Relaxed point defects in Nb3Si (P42/n)

Each is one defect in a periodic cell, named by the atoms that it adds and removes. Nearby atoms may have rearranged, and its site needn't be the most stable one. Unless it was free, the lattice is the bulk crystal's, which may come from another functional.

One interstitial He atom (HeNb48Si16), relaxed in r2SCAN with the lattice free:
65
Lattice="-0.0055 0.0108 -10.4192 -10.2588 0.0012 5.204 -0.0039 10.2268 5.1987" pbc="T T T"
Nb -0.653 0.382 -9.004
Nb -4.82 0.492 -6.466
Nb -3.4 3.655 -6.404
Nb -0.393 4.515 -6.409
Nb -1.707 1.578 -6.319
Si -7.435 0.46 -5.337
Nb -1.096 7.852 -5.314
He -4.522 2.042 -5.217
Nb -6.339 2.815 -5.06
Si -2.284 5.586 -5.012
Nb -0.638 0.367 -3.798
Nb -4.535 4.769 -3.798
Nb -1.589 3.418 -3.71
Nb -3.514 1.643 -3.577
Nb -7.567 1.055 -2.694
Nb -7.888 4.06 -2.716
Si -4.708 7.398 -2.73
Si -0.488 7.96 -2.742
Nb -2.746 9.166 -2.463
Si -9.827 2.28 -2.427
Si -5.614 2.844 -2.434
Nb -2.439 6.185 -2.446
Nb -8.721 6.812 -1.455
Nb -6.754 8.529 -1.452
Nb -5.784 5.494 -1.361
Nb -4.781 0.601 -1.194
Nb -0.41 4.503 -1.203
Nb -1.712 1.553 -1.077
Nb -3.467 3.558 -1.092
Si -7.438 0.455 -0.126
Si -8.013 4.66 -0.137
Nb -4.092 7.498 -0.097
Nb -1.104 7.844 -0.104
Nb -9.22 2.391 0.149
Nb -6.227 2.723 0.143
Si -2.301 5.571 0.189
Si -2.89 9.777 0.172
Nb -8.595 8.67 1.15
Nb -9.911 5.734 1.244
Nb -6.856 6.678 1.152
Nb -5.552 9.583 1.25
Nb -4.552 4.748 1.397
Nb -3.599 1.687 1.502
Nb -1.598 3.421 1.505
Nb -7.569 1.06 2.508
Nb -7.895 4.047 2.502
Si -4.704 7.379 2.476
Si -0.481 7.959 2.469
Si -9.836 2.269 2.787
Si -5.62 2.843 2.779
Nb -2.428 6.181 2.759
Nb -2.757 9.158 2.754
Nb -8.726 6.818 3.747
Nb -6.734 8.535 3.753
Nb -9.672 9.858 3.847
Nb -5.798 5.489 3.853
Si -8.061 4.688 5.06
Nb -4.087 7.483 5.113
Nb -9.218 2.389 5.352
Si -2.889 9.762 5.393
Nb -6.848 6.67 6.359
Nb -8.594 8.657 6.352
Nb -5.54 9.6 6.444
Nb -9.929 5.731 6.463
Nb -9.667 9.852 9.056

One interstitial H atom (HNb48Si16), relaxed in r2SCAN with the lattice free:
65
Lattice="-0.0004 -0.0005 -10.4203 -10.2316 0.0001 5.2098 0 10.2349 -5.2096" pbc="T T T"
Si -0.46 7.967 -13.195
Nb -2.734 9.168 -12.914
Nb -0.378 4.498 -11.656
Nb -4.058 7.508 -10.555
Nb -1.07 7.84 -10.564
Si -2.274 5.572 -10.276
Si -2.851 9.779 -10.276
Nb -6.807 6.681 -9.299
Nb -8.514 8.697 -9.239
Nb -5.486 9.622 -9.202
Nb -4.501 4.744 -9.051
Nb -0.628 0.381 -9.048
Nb -3.56 1.692 -8.953
Nb -1.571 3.426 -8.953
Nb -7.847 4.055 -7.95
Si -4.665 7.387 -7.982
Si -0.467 7.969 -8.005
Si -5.578 2.851 -7.669
Nb -2.393 6.182 -7.702
Nb -2.729 9.172 -7.7
Nb -8.675 6.812 -6.694
Nb -6.681 8.542 -6.688
Nb -5.737 5.49 -6.602
Nb -9.628 9.865 -6.595
Nb -4.747 0.621 -6.444
Nb -1.7 1.569 -6.352
Nb -3.431 3.551 -6.352
Nb -0.381 4.501 -6.444
Si -7.388 0.453 -5.38
Si -7.969 4.66 -5.381
Nb -4.065 7.507 -5.342
Nb -1.093 7.829 -5.336
Nb -9.173 2.39 -5.1
Nb -6.188 2.725 -5.096
Si -2.284 5.567 -5.066
Si -2.854 9.779 -5.061
Nb -6.813 6.675 -4.093
Nb -8.542 8.673 -4.09
Nb -9.863 5.728 -3.999
Nb -5.495 9.617 -3.993
Nb -0.622 0.379 -3.848
Nb -4.509 4.742 -3.841
Nb -3.551 1.692 -3.745
Nb -1.57 3.428 -3.744
Si -4.664 7.379 -2.776
Nb -7.512 1.063 -2.736
Nb -7.843 4.047 -2.741
Si -9.783 2.272 -2.459
Si -5.571 2.843 -2.46
Nb -2.392 6.183 -2.496
Nb -8.65 6.777 -1.527
Nb -6.661 8.543 -1.493
Nb -5.731 5.483 -1.39
Nb -9.634 9.894 -1.402
Nb -4.747 0.614 -1.234
Nb -1.697 1.569 -1.139
Nb -3.427 3.551 -1.139
H -9.448 8.219 -0.431
Si -7.39 0.457 -0.167
Si -7.965 4.662 -0.167
Nb -9.171 2.397 0.109
Nb -6.184 2.726 0.112
Nb -9.867 5.724 1.217
Nb -7.508 1.068 2.47
Si -9.782 2.273 2.744

One interstitial N atom (NNb48Si16), relaxed in r2SCAN with the lattice free:
65
Lattice="-0.0194 0.0351 -10.4096 -10.2244 -0.0192 5.1856 0.0113 10.2472 5.1697" pbc="T T T"
Nb -0.623 0.372 -9.037
Nb -0.337 4.537 -6.512
Nb -4.773 0.65 -6.429
Nb -1.729 1.571 -6.356
Nb -3.429 3.588 -6.38
Nb -1.064 7.858 -5.372
Si -7.445 0.501 -5.345
Nb -6.206 2.768 -5.095
Si -2.259 5.586 -5.091
Nb -4.5 4.763 -3.855
Nb -0.625 0.391 -3.83
Nb -3.526 1.72 -3.76
Nb -1.534 3.453 -3.765
N -9.83 3.84 -3.266
Si -4.671 7.421 -2.792
Si -0.468 7.995 -2.808
Nb -7.52 1.065 -2.713
Nb -7.804 4.036 -2.729
Si -5.534 2.823 -2.476
Nb -2.398 6.217 -2.514
Nb -2.742 9.2 -2.513
Si -9.79 2.163 -2.407
Nb -8.651 6.854 -1.516
Nb -6.69 8.599 -1.503
Nb -5.713 5.521 -1.398
Nb -0.387 4.546 -1.285
Nb -4.732 0.605 -1.246
Nb -1.701 1.586 -1.128
Nb -3.419 3.568 -1.149
Si -7.383 0.451 -0.156
Si -7.971 4.679 -0.199
Nb -4.056 7.537 -0.158
Nb -1.085 7.896 -0.183
Nb -9.158 2.38 0.12
Nb -6.183 2.745 0.075
Si -2.263 5.605 0.125
Si -2.859 9.815 0.115
Nb -6.803 6.699 1.086
Nb -8.527 8.676 1.09
Nb -9.856 5.75 1.179
Nb -5.499 9.659 1.183
Nb -4.5 4.754 1.34
Nb -1.605 3.413 1.416
Nb -3.611 1.632 1.455
Nb -7.839 4.055 2.43
Si -4.661 7.424 2.408
Si -0.442 7.981 2.407
Nb -7.483 1.059 2.476
Si -5.573 2.861 2.736
Nb -2.407 6.205 2.685
Nb -2.708 9.194 2.673
Si -9.762 2.256 2.764
Nb -8.665 6.836 3.674
Nb -6.676 8.553 3.701
Nb -5.698 5.501 3.782
Nb -9.598 9.825 3.798
Si -7.904 4.709 4.959
Nb -4.031 7.498 5.043
Si -2.817 9.771 5.308
Nb -9.198 2.499 5.375
Nb -6.799 6.67 6.312
Nb -8.52 8.669 6.296
Nb -9.853 5.737 6.359
Nb -5.475 9.61 6.384
Nb -9.614 9.876 8.994

One interstitial F atom (FNb48Si16), relaxed in r2SCAN with the lattice free:
65
Lattice="-0.0117 0.0034 10.4224 10.3103 0.0056 5.1995 0.0096 10.2245 -5.2078" pbc="T T T"
Nb 1.578 6.795 -1.458
Nb 3.578 8.525 -1.514
Nb 0.616 9.842 -1.377
Nb 6.27 7.468 -0.175
Si 2.301 4.653 -0.146
Nb 1.034 2.422 0.113
Si 7.462 9.769 0.136
Nb 4.891 9.542 1.048
Nb 3.448 6.67 1.139
Nb 1.667 8.62 1.094
Nb 0.373 5.704 1.227
Nb 5.79 4.732 1.36
Si 5.628 7.374 2.428
Si 9.858 7.94 2.447
Nb 2.717 1.063 2.506
Nb 2.423 4.038 2.48
Si 4.698 2.829 2.735
Nb 7.901 6.188 2.719
Nb 7.6 9.171 2.709
Si 0.454 2.285 2.755
F 4.207 10.093 2.908
Nb 1.558 6.755 3.737
Nb 4.547 5.462 3.825
Nb 0.605 9.861 3.812
Nb 5.555 0.594 3.924
Nb 3.572 8.352 3.915
Nb 9.916 4.536 3.976
Nb 8.588 1.57 4.07
Nb 6.854 3.543 4.062
Si 2.858 0.43 5.062
Si 2.304 4.635 5.065
Nb 6.23 7.548 5.056
Nb 9.249 7.822 5.081
Nb 1.072 2.383 5.346
Nb 4.098 2.688 5.322
Si 7.997 5.576 5.347
Si 7.504 9.779 5.361
Nb 0.382 5.712 6.442
Nb 3.454 6.658 6.351
Nb 1.689 8.623 6.375
Nb 4.781 9.656 6.411
Nb 9.696 0.378 6.577
Nb 5.77 4.763 6.562
Nb 6.764 1.723 6.663
Nb 8.728 3.442 6.681
Si 5.615 7.41 7.629
Nb 2.586 1.141 7.662
Nb 2.384 4.031 7.719
Si 9.856 7.943 7.654
Si 4.702 2.884 7.947
Nb 7.888 6.184 7.917
Nb 7.601 9.168 7.919
Si 0.375 2.324 7.975
Nb 4.517 5.507 9.025
Nb 5.7 0.757 9.228
Nb 9.945 4.525 9.18
Nb 8.631 1.605 9.301
Nb 6.862 3.604 9.274
Nb 9.244 7.858 10.293
Si 2.742 0.464 10.357
Nb 4.076 2.704 10.521
Si 8.048 5.586 10.571
Nb 9.699 0.387 11.793
Nb 6.751 1.708 11.884
Nb 8.711 3.441 11.869

One interstitial O atom (Nb48OSi16), relaxed in r2SCAN with the lattice free:
65
Lattice="-0.0221 0.0263 -10.4551 -10.15 -0.0308 5.2052 0.0288 10.3044 5.2013" pbc="T T T"
Nb -0.654 0.402 -9.081
Nb -0.396 4.572 -6.483
Nb -4.717 0.669 -6.441
Nb -1.717 1.611 -6.355
Nb -3.417 3.608 -6.385
Si -7.341 0.491 -5.407
Nb -1.072 7.942 -5.415
Nb -6.154 2.793 -5.129
Si -2.284 5.677 -5.106
Nb -0.592 0.381 -3.865
Nb -1.563 3.496 -3.775
Nb -4.418 4.773 -3.841
Nb -3.515 1.711 -3.747
Nb -7.46 1.09 -2.778
Nb -7.836 4.05 -2.778
Si -0.459 8.085 -2.824
Si -4.585 7.421 -2.707
Si -9.744 2.264 -2.482
Si -5.534 2.888 -2.48
Nb -2.316 6.247 -2.489
Nb -2.721 9.272 -2.513
Nb -8.585 6.86 -1.53
Nb -6.601 8.626 -1.475
Nb -5.66 5.495 -1.378
Nb -4.714 0.675 -1.246
Nb -1.7 1.556 -1.153
Nb -0.389 4.519 -1.245
Nb -3.391 3.582 -1.133
Si -7.396 0.548 -0.18
Si -7.916 4.709 -0.211
Nb -1.025 7.9 -0.152
Nb -4.002 7.593 -0.11
Nb -9.142 2.467 0.089
Nb -6.136 2.769 0.097
Si -2.253 5.632 0.147
Si -2.789 9.864 0.13
Nb -6.766 6.724 1.092
Nb -8.474 8.758 1.058
Nb -9.802 5.8 1.164
Nb -5.431 9.712 1.19
Nb -4.468 4.777 1.368
Nb -3.48 1.725 1.459
Nb -1.543 3.476 1.463
Nb -7.808 4.045 2.406
Si -0.395 8.053 2.395
Nb -7.47 1.049 2.468
Si -4.65 7.436 2.451
Si -9.725 2.257 2.734
Si -5.529 2.834 2.731
Nb -2.349 6.263 2.718
Nb -2.701 9.235 2.7
Nb -8.645 6.813 3.632
Nb -6.683 8.672 3.63
Nb -5.683 5.445 3.779
Nb -9.532 9.926 3.8
Si -7.953 4.644 4.971
Nb -4.114 7.568 5.107
Nb -9.12 2.37 5.322
Si -2.829 9.831 5.35
O -6.223 8.209 5.549
Nb -8.349 8.664 6.283
Nb -9.783 5.752 6.408
Nb -6.717 6.43 6.403
Nb -5.401 9.838 6.456
Nb -9.507 9.905 9

One interstitial C atom (CNb48Si16), relaxed in r2SCAN with the lattice free:
65
Lattice="-0.005 -0.0668 10.481 10.1528 -0.0211 5.2357 0.0099 10.2599 5.1737" pbc="T T T"
Nb 2.72 1.059 2.493
Si 0.415 2.237 2.756
Nb 5.514 0.746 4.069
Si 2.222 4.619 5.011
Si 2.869 0.46 5.077
C 6.507 2.617 5.337
Nb 4.113 2.755 5.34
Nb 1.045 2.346 5.365
Nb 3.402 6.61 6.314
Nb 1.714 8.64 6.306
Nb 0.37 5.728 6.401
Nb 5.77 4.647 6.548
Nb 9.572 0.293 6.617
Nb 8.551 3.366 6.622
Nb 6.599 1.432 6.972
Si 5.536 7.331 7.624
Nb 2.716 1.006 7.742
Nb 2.33 3.997 7.677
Nb 7.81 6.145 7.929
Si 0.409 2.187 8.029
Si 4.605 2.814 8.038
Nb 1.57 6.777 8.935
Nb 3.566 8.556 8.918
Nb 4.468 5.446 9.019
Nb 0.657 9.863 9.025
Nb 9.765 4.437 9.184
Nb 5.381 0.495 9.311
Nb 6.76 3.468 9.338
Nb 8.485 1.444 9.38
Si 2.767 0.378 10.339
Si 2.26 4.62 10.26
Nb 6.131 7.484 10.282
Nb 9.121 7.785 10.293
Nb 1.013 2.362 10.585
Nb 3.979 2.638 10.577
Si 7.885 5.524 10.575
Si 7.37 9.727 10.588
Nb 3.359 6.682 11.529
Nb 0.374 5.713 11.644
Nb 1.679 8.684 11.553
Nb 4.702 9.545 11.64
Nb 5.597 4.74 11.722
Nb 9.496 0.294 11.894
Nb 6.606 1.639 11.929
Nb 8.634 3.39 11.903
Nb 2.304 3.985 12.89
Si 5.505 7.33 12.861
Si 9.751 7.956 12.867
Nb 7.839 6.205 13.123
Si 4.591 2.834 13.178
Nb 7.448 9.086 13.191
Nb 4.37 5.47 14.242
Nb 1.528 6.737 14.168
Nb 3.495 8.501 14.177
Nb 6.745 3.825 14.275
Nb 0.578 9.822 14.283
Nb 9.822 4.472 14.419
Nb 8.38 1.565 14.635
Nb 6.12 7.398 15.518
Nb 9.125 7.83 15.522
Si 7.969 5.559 15.82
Si 7.298 9.698 15.841
Nb 4.691 9.54 16.905
Si 9.682 7.92 18.117
Nb 7.397 9.119 18.43

One interstitial B atom (BNb48Si16), relaxed in r2SCAN with the lattice free:
65
Lattice="-0.016 -0.0341 10.3613 10.2286 -0.0378 5.1647 -0.0287 10.3124 5.1465" pbc="T T T"
Nb 2.744 1.05 2.477
Si 0.458 2.26 2.753
Nb 5.469 0.586 3.954
Si 2.235 4.668 5.007
Si 2.877 0.428 5.056
Nb 1.066 2.377 5.305
Nb 4.037 2.738 5.278
Nb 3.395 6.696 6.282
Nb 1.677 8.725 6.284
Nb 0.359 5.767 6.385
Nb 9.637 0.34 6.523
Nb 5.747 4.773 6.53
Nb 6.682 1.701 6.622
Nb 8.673 3.406 6.649
Nb 2.328 4.077 7.635
Si 5.54 7.424 7.604
Nb 2.714 1.078 7.661
Si 0.426 2.246 7.92
Si 4.608 2.949 7.887
Nb 7.846 6.216 7.881
Nb 1.554 6.858 8.886
Nb 3.544 8.6 8.884
Nb 4.467 5.528 8.986
Nb 0.601 9.914 8.961
Nb 5.5 0.883 9.111
Nb 9.845 4.474 9.124
Nb 8.522 1.528 9.23
Nb 6.8 3.594 9.209
Si 2.815 0.443 10.211
Si 2.232 4.696 10.192
Nb 9.127 7.865 10.212
Nb 6.162 7.531 10.256
Nb 1.044 2.395 10.477
Nb 3.99 2.768 10.502
Si 7.952 5.575 10.502
Si 7.355 9.833 10.467
Nb 3.399 6.709 11.499
Nb 1.663 8.722 11.461
Nb 0.357 5.758 11.579
Nb 9.578 0.313 11.7
Nb 5.716 4.725 11.721
Nb 4.744 9.663 11.652
Nb 6.661 1.626 11.791
Nb 8.652 3.397 11.794
Nb 2.371 4.026 12.808
Si 5.55 7.382 12.836
Si 9.772 7.955 12.761
Nb 7.836 6.154 13.048
Nb 7.524 9.194 13.017
Si 4.655 2.806 13.097
Nb 4.426 5.442 14.136
Nb 1.462 6.781 14.065
Nb 3.429 8.535 14.064
Nb 0.544 9.926 14.141
B 5.583 9.039 14.199
Nb 9.855 4.459 14.288
Nb 8.509 1.522 14.397
Nb 6.791 3.541 14.407
Nb 6.198 7.292 15.43
Nb 9.116 7.841 15.381
Si 7.266 9.76 15.58
Si 8.03 5.504 15.703
Nb 4.733 9.594 16.62
Si 9.73 7.989 17.93
Nb 7.427 9.178 18.169

One interstitial Fe atom (FeNb48Si16, net moment 0.9 μB), relaxed in r2SCAN with the lattice free:
65
Lattice="-0.0068 -0.0096 -10.4053 -10.3476 -0.063 5.1959 0.0647 10.2177 -5.193" pbc="T T T"
Si -0.413 7.911 -13.162
Nb -2.624 9.174 -12.871
Nb -0.394 4.507 -11.67
Nb -4.093 7.513 -10.571
Nb -1.065 7.804 -10.534
Si -2.32 5.556 -10.285
Si -2.81 9.74 -10.231
Nb -6.86 6.58 -9.304
Nb -8.611 8.571 -9.292
Nb -5.524 9.542 -9.161
Nb -0.576 0.356 -9.038
Nb -3.351 1.831 -8.966
Nb -1.5 3.459 -8.95
Nb -4.545 4.699 -9.032
Nb -7.883 3.924 -7.968
Si -4.697 7.312 -7.968
Si -0.488 7.906 -7.928
Si -5.597 2.688 -7.703
Nb -2.414 6.144 -7.7
Nb -2.736 9.122 -7.661
Nb -6.782 8.447 -6.79
Nb -8.761 6.688 -6.719
Nb -5.791 5.398 -6.587
Nb -9.676 9.767 -6.583
Nb -0.367 4.49 -6.425
Nb -4.822 0.559 -6.339
Nb -1.689 1.562 -6.305
Nb -3.465 3.526 -6.336
Si -8.11 4.537 -5.429
Si -7.493 0.386 -5.347
Nb -4.101 7.55 -5.327
Nb -1.048 7.804 -5.305
Nb -9.277 2.286 -5.114
Nb -6.269 2.697 -5.093
Si -2.306 5.567 -5.074
Si -2.737 9.776 -5.063
Fe -6.376 8.627 -4.273
Nb -8.778 8.49 -4.141
Nb -9.994 5.632 -4.003
Nb -6.93 6.372 -4.01
Nb -0.658 0.367 -3.821
Nb -1.585 3.418 -3.756
Nb -4.505 4.693 -3.828
Nb -3.585 1.673 -3.728
Si -4.733 7.464 -2.794
Nb -7.579 1 -2.693
Nb -7.923 3.954 -2.749
Si -5.62 2.792 -2.458
Nb -2.449 6.209 -2.518
Si -9.878 2.19 -2.447
Nb -8.774 6.723 -1.486
Nb -6.782 8.467 -1.494
Nb -5.754 5.45 -1.39
Nb -9.69 9.751 -1.391
Nb -4.759 0.601 -1.213
Nb -1.683 1.567 -1.18
Nb -3.455 3.547 -1.17
Si -8.035 4.585 -0.188
Si -7.419 0.346 -0.126
Nb -9.235 2.3 0.108
Nb -6.223 2.682 0.11
Nb -9.941 5.627 1.211
Nb -5.105 0.089 1.471
Nb -7.642 0.961 2.492
Si -9.885 2.219 2.721
